Relaxed surfaces of SnPdF6 (R-3)

Miller indices refer to the conventional cell with roughly a = 5.1 Å, c = 14.7 Å. A slab's termination, or an adsorbate's site, needn't be the most stable one. Unless it was free, the lattice is the bulk crystal's, which may come from another functional.

A (01-12) slab (24 F, 4 Pd and 4 Sn atoms), relaxed in HSE06+D4 with the first 18 atoms held:
32
Lattice="5.177 0 0 0 11.3985 0 0 0 21.7059" pbc="T T F"
F 4.379 5.497 5.901
F 4.379 11.196 5.901
F 0.923 1.706 7.121
F 0.923 7.406 7.121
F 1.632 4.674 7.162
F 1.632 10.373 7.162
Sn 5.17 0.009 7.615
Sn 5.17 5.708 7.614
Pd 2.59 2.878 7.796
Pd 2.59 8.578 7.796
F 3.618 1.07 8.285
F 4.336 4.02 8.287
F 3.618 6.77 8.285
F 4.336 9.719 8.287
F 0.775 0.242 9.439
F 0.775 5.941 9.438
F 1.814 3.106 9.767
F 1.814 8.805 9.768
F 4.123 2.247 10.937
F 3.432 4.998 10.94
F 4.123 7.946 10.937
F 3.432 10.697 10.94
Pd 5.17 0.451 11.404
Pd 5.17 6.15 11.404
Sn 2.582 3.319 11.594
Sn 2.582 9.019 11.594
F 0.961 4.368 12.043
F 0.961 10.067 12.044
F 1.642 1.634 12.078
F 1.642 7.333 12.078
F 3.364 3.51 13.309
F 3.365 9.208 13.309

A (01-12) slab with CO added as an adsorbate (1 C, 24 F, 1 O, 4 Pd and 4 Sn atoms, net moment 2 μB), relaxed in HSE06+D4 with the first 18 atoms held:
34
Lattice="5.177 0 0 0 11.3985 0 0 0 21.7059" pbc="T T F"
F 4.379 5.497 5.901
F 4.379 11.196 5.901
F 0.923 1.706 7.121
F 0.923 7.406 7.121
F 1.632 4.674 7.162
F 1.632 10.373 7.162
Sn 5.17 0.009 7.615
Sn 5.17 5.708 7.614
Pd 2.59 2.878 7.796
Pd 2.59 8.578 7.796
F 3.618 1.07 8.285
F 4.336 4.02 8.287
F 3.618 6.77 8.285
F 4.336 9.719 8.287
F 0.775 0.242 9.439
F 0.775 5.941 9.438
F 1.814 3.106 9.767
F 1.814 8.805 9.768
F 3.537 5.14 10.638
F 3.213 10.785 10.75
F 4.377 2.409 10.782
F 4.074 8.038 11.103
Pd 0.075 0.642 11.322
Pd 0.029 6.254 11.403
Sn 2.795 3.516 11.486
Sn 2.521 9.192 11.579
F 0.802 10.243 11.904
F 1.18 4.55 11.986
F 1.563 7.551 12.174
F 2.187 1.891 12.322
F 3.795 4.051 13.031
C 4.796 0.926 13.094
F 3.178 9.604 13.316
O 4.583 1.064 14.181
